Relaxed structures: Fm-3m MgO(100) on I4/mcm TlSe(211)

8 cells of MgO(100) on 1 of TlSe(211), with [01-3] along [1-1-1]; the film is strained by +1.8% and −0.3% in the plane and −0.2% along its normal. The learned potential PET-MAD placed the film on the substrate, for up to three pairs of terminations. DFT then relaxed up to 6 Å on each side of the interface, with the rest of the substrate held and the rest of the film rigid, and the same atoms of each slab alone.

The interface (72 Mg, 72 O, 28 Se and 28 Tl atoms), relaxed in r2SCAN+rVV10:
200
Lattice="6.6879 0 0 -1.1316 10.6278 0 0 0 53.76" pbc="T T F"
Tl 5.566 10.328 6.918
Se 3.209 4.632 7.091
Tl 5.74 5.284 7.498
Se 0.251 7.496 7.534
Se 3.068 0.027 7.568
Se -0.044 2.86 8.198
Tl 3.986 2.419 8.328
Tl 3.303 7.878 8.475
Tl 1.727 5.234 10.038
Tl 2.206 0.005 10.134
Se 5.099 10.248 10.274
Se 4.986 5.724 10.736
Se 3.159 2.351 10.934
Se 1.89 8.426 11.432
Tl -0.205 2.763 11.646
Tl -0.771 8.076 11.646
Tl 4.63 0.234 13.247
Tl 4.064 5.548 13.247
Se 1.4 5.193 13.472
Se 1.286 0.662 13.922
Se 4.991 7.906 14.174
Se 4.877 3.375 14.624
Tl 2.212 3.02 14.849
Tl 1.647 8.334 14.849
Tl 0.36 0.492 16.45
Tl -0.206 5.806 16.45
Se 4.384 0.137 16.675
Se 3.138 6.233 17.125
Se 1.286 2.85 17.377
Se 0.041 8.947 17.826
Tl 4.63 3.277 18.052
Tl 4.064 8.591 18.052
Tl 2.778 0.749 19.653
Tl 2.212 6.063 19.653
Se -0.452 5.708 19.878
Se 6.122 1.177 20.328
Se 3.138 8.421 20.579
Se 3.025 3.89 21.029
Tl 0.36 3.535 21.254
Tl -0.206 8.849 21.254
Tl 5.22 1.01 22.882
Tl 4.628 6.273 22.85
Se 2.543 0.664 23.076
Se 1.249 6.676 23.54
Se 6.257 3.3 23.804
Se 4.864 9.37 24.134
Tl 2.157 9.047 24.349
Tl 3.019 3.776 24.497
Tl 1.122 1.202 26.013
Tl 0.469 6.522 26.144
Se 4.308 1.583 26.731
Se 4.552 6.125 26.713
Se 1.431 8.902 26.946
Tl 4.619 9.333 27.243
Se 1.397 4.271 27.258
Tl 5.481 3.726 27.454
O 5.584 3.772 29.903
Mg 1.005 4.484 30.045
Mg 2.222 0.46 30.143
Mg 6.243 1.751 30.148
O 1.561 2.438 30.119
Mg 3.545 3.092 30.131
O 2.994 5.128 30.138
Mg 4.965 5.84 30.082
O 0.312 6.462 30.099
Mg 2.335 7.125 30.123
O 4.351 7.811 30.121
O -0.943 10.425 30.104
O 4.228 1.125 30.177
Mg -0.299 8.446 30.155
O 1.707 9.111 30.167
Mg 3.701 9.776 30.207
O 2.198 0.47 32.241
Mg 4.221 1.137 32.236
O 6.242 1.815 32.216
Mg 1.57 2.465 32.209
O 3.609 3.134 32.214
Mg 5.617 3.798 32.224
O 0.929 4.447 32.186
Mg 2.971 5.122 32.201
O 4.998 5.771 32.198
Mg 0.32 6.44 32.198
O 2.339 7.109 32.228
Mg 4.358 7.772 32.224
O -0.316 8.438 32.235
Mg 1.703 9.1 32.239
Mg -0.937 10.431 32.233
O 3.733 9.77 32.255
Mg 2.209 0.47 34.319
O 4.23 1.138 34.319
Mg 6.249 1.8 34.317
O 1.579 2.467 34.31
Mg 3.598 3.129 34.314
O 5.619 3.791 34.312
Mg 0.951 4.455 34.308
O 2.969 5.115 34.307
Mg 4.991 5.781 34.311
O 0.32 6.44 34.31
Mg 2.339 7.106 34.313
O 4.36 7.768 34.316
Mg -0.31 8.434 34.317
O 1.709 9.101 34.322
Mg 3.73 9.766 34.322
O -0.941 10.435 34.32
O 2.213 0.467 36.407
Mg 4.232 1.131 36.407
O 6.251 1.795 36.407
Mg 1.583 2.459 36.407
O 3.602 3.124 36.407
Mg 5.621 3.788 36.407
O 0.953 4.452 36.407
Mg 2.972 5.116 36.407
O 4.991 5.781 36.407
Mg 0.322 6.445 36.407
O 2.342 7.109 36.407
Mg 4.361 7.773 36.407
O -0.308 8.438 36.407
Mg 1.712 9.102 36.407
O 3.731 9.766 36.407
Mg -0.938 10.43 36.407
Mg 2.213 0.467 38.497
O 4.232 1.131 38.497
Mg 6.251 1.795 38.497
O 1.583 2.459 38.497
Mg 3.602 3.124 38.497
O 5.621 3.788 38.497
Mg 0.953 4.452 38.497
O 2.972 5.116 38.497
Mg 4.991 5.781 38.497
O 0.322 6.445 38.497
Mg 2.342 7.109 38.497
O 4.361 7.773 38.497
Mg -0.308 8.438 38.497
O 1.712 9.102 38.497
Mg 3.731 9.766 38.497
O -0.938 10.43 38.497
O 2.213 0.467 40.586
Mg 4.232 1.131 40.586
O 6.251 1.795 40.586
Mg 1.583 2.459 40.586
O 3.602 3.124 40.586
Mg 5.621 3.788 40.586
O 0.953 4.452 40.586
Mg 2.972 5.116 40.586
O 4.991 5.781 40.586
Mg 0.322 6.445 40.586
O 2.342 7.109 40.586
Mg 4.361 7.773 40.586
O -0.308 8.438 40.586
Mg 1.712 9.102 40.586
O 3.731 9.766 40.586
Mg -0.938 10.43 40.586
Mg 2.211 0.466 42.677
O 4.231 1.131 42.66
Mg 6.25 1.795 42.677
O 1.581 2.459 42.66
Mg 3.6 3.123 42.677
O 5.62 3.788 42.66
Mg 0.951 4.452 42.677
O 2.97 5.116 42.66
Mg 4.99 5.78 42.677
O 0.321 6.445 42.66
Mg 2.34 7.109 42.677
O 4.359 7.773 42.66
Mg -0.309 8.437 42.677
O 1.71 9.101 42.66
Mg 3.729 9.766 42.677
O -0.939 10.43 42.66
O 2.211 0.467 44.746
O 6.25 1.795 44.746
O 3.6 3.124 44.746
O 0.951 4.452 44.746
O 4.989 5.781 44.746
O 2.34 7.109 44.746
O -0.31 8.438 44.746
O 3.729 9.766 44.746
Mg 4.232 1.131 44.765
Mg 1.583 2.46 44.765
Mg 5.621 3.788 44.765
Mg 2.972 5.117 44.765
Mg 0.322 6.445 44.765
Mg 4.361 7.774 44.765
Mg 1.711 9.102 44.765
Mg -0.938 10.431 44.765
Mg 2.213 0.467 46.845
Mg 6.251 1.796 46.845
Mg 3.602 3.124 46.845
Mg 0.953 4.453 46.845
Mg 4.991 5.781 46.845
Mg 2.342 7.11 46.845
Mg -0.308 8.438 46.845
Mg 3.731 9.767 46.845
O 4.232 1.132 46.863
O 1.582 2.46 46.863
O 5.621 3.789 46.863
O 2.971 5.117 46.863
O 0.322 6.446 46.863
O 4.361 7.774 46.863
O 1.711 9.102 46.863
O -0.938 10.431 46.863

The strained slab of Fm-3m MgO(100) alone (72 Mg and 72 O atoms), relaxed in r2SCAN+rVV10:
144
Lattice="6.6879 0 0 -1.1316 10.6278 0 0 0 30.24" pbc="T T F"
O 4.273 1.11 6.731
O 1.623 2.438 6.731
O 5.662 3.767 6.731
O 3.013 5.095 6.731
O 0.363 6.424 6.731
O 4.402 7.752 6.731
O 1.752 9.081 6.731
O -0.897 10.409 6.731
Mg 2.254 0.446 6.772
Mg 6.292 1.774 6.772
Mg 3.643 3.103 6.772
Mg 0.993 4.431 6.772
Mg 5.032 5.759 6.772
Mg 2.382 7.088 6.772
Mg -0.267 8.416 6.772
Mg 3.772 9.745 6.772
O 2.254 0.446 8.85
Mg 4.273 1.11 8.843
O 6.292 1.774 8.85
Mg 1.623 2.438 8.843
O 3.643 3.103 8.85
Mg 5.662 3.767 8.843
O 0.993 4.431 8.85
Mg 3.013 5.095 8.843
O 5.032 5.759 8.85
Mg 0.363 6.424 8.843
O 2.382 7.088 8.85
Mg 4.402 7.752 8.843
O -0.267 8.416 8.85
Mg 1.752 9.081 8.843
O 3.772 9.745 8.85
Mg -0.897 10.409 8.843
Mg 2.254 0.446 10.94
O 4.273 1.11 10.939
Mg 6.292 1.774 10.94
O 1.624 2.438 10.939
Mg 3.643 3.102 10.94
O 5.662 3.767 10.939
Mg 0.993 4.431 10.94
O 3.013 5.095 10.939
Mg 5.032 5.759 10.94
O 0.363 6.424 10.939
Mg 2.382 7.088 10.94
O 4.402 7.752 10.939
Mg -0.267 8.416 10.94
O 1.752 9.081 10.939
Mg 3.772 9.745 10.94
O -0.897 10.409 10.939
O 2.254 0.445 13.031
Mg 4.273 1.11 13.031
O 6.292 1.774 13.031
Mg 1.624 2.438 13.031
O 3.643 3.102 13.031
Mg 5.662 3.767 13.031
O 0.993 4.431 13.031
Mg 3.013 5.095 13.031
O 5.032 5.759 13.031
Mg 0.363 6.423 13.031
O 2.383 7.088 13.031
Mg 4.402 7.752 13.031
O -0.267 8.416 13.031
Mg 1.752 9.081 13.031
O 3.772 9.745 13.031
Mg -0.897 10.409 13.031
Mg 2.254 0.445 15.12
O 4.273 1.11 15.12
Mg 6.292 1.774 15.12
O 1.624 2.438 15.12
Mg 3.643 3.102 15.12
O 5.662 3.767 15.12
Mg 0.993 4.431 15.12
O 3.013 5.095 15.12
Mg 5.032 5.759 15.12
O 0.363 6.423 15.12
Mg 2.383 7.088 15.12
O 4.402 7.752 15.12
Mg -0.267 8.416 15.12
O 1.752 9.081 15.12
Mg 3.772 9.745 15.12
O -0.897 10.409 15.12
O 2.254 0.445 17.209
Mg 4.273 1.11 17.209
O 6.292 1.774 17.209
Mg 1.624 2.438 17.209
O 3.643 3.102 17.209
Mg 5.662 3.767 17.209
O 0.993 4.431 17.209
Mg 3.013 5.095 17.209
O 5.032 5.759 17.209
Mg 0.363 6.423 17.209
O 2.383 7.088 17.209
Mg 4.402 7.752 17.209
O -0.267 8.416 17.209
Mg 1.752 9.081 17.209
O 3.772 9.745 17.209
Mg -0.897 10.409 17.209
Mg 2.252 0.445 19.301
O 4.271 1.109 19.284
Mg 6.291 1.774 19.301
O 1.622 2.438 19.284
Mg 3.641 3.102 19.301
O 5.661 3.766 19.284
Mg 0.992 4.43 19.301
O 3.011 5.095 19.284
Mg 5.03 5.759 19.301
O 0.362 6.423 19.284
Mg 2.381 7.087 19.301
O 4.4 7.752 19.284
Mg -0.268 8.416 19.301
O 1.751 9.08 19.284
Mg 3.77 9.744 19.301
O -0.899 10.409 19.284
O 2.252 0.446 21.37
Mg 4.273 1.11 21.388
O 6.29 1.774 21.37
Mg 1.624 2.439 21.388
O 3.641 3.103 21.37
Mg 5.662 3.767 21.388
O 0.991 4.431 21.37
Mg 3.013 5.096 21.388
O 5.03 5.76 21.37
Mg 0.363 6.424 21.388
O 2.381 7.088 21.37
Mg 4.402 7.753 21.388
O -0.269 8.416 21.37
Mg 1.752 9.081 21.388
O 3.77 9.745 21.37
Mg -0.897 10.409 21.388
Mg 2.254 0.446 23.468
O 4.273 1.11 23.486
Mg 6.292 1.774 23.468
O 1.623 2.439 23.486
Mg 3.643 3.103 23.468
O 5.662 3.767 23.486
Mg 0.994 4.431 23.468
O 3.012 5.096 23.486
Mg 5.032 5.76 23.468
O 0.363 6.424 23.486
Mg 2.383 7.088 23.468
O 4.401 7.753 23.486
Mg -0.267 8.417 23.468
O 1.752 9.081 23.486
Mg 3.772 9.745 23.468
O -0.898 10.41 23.486
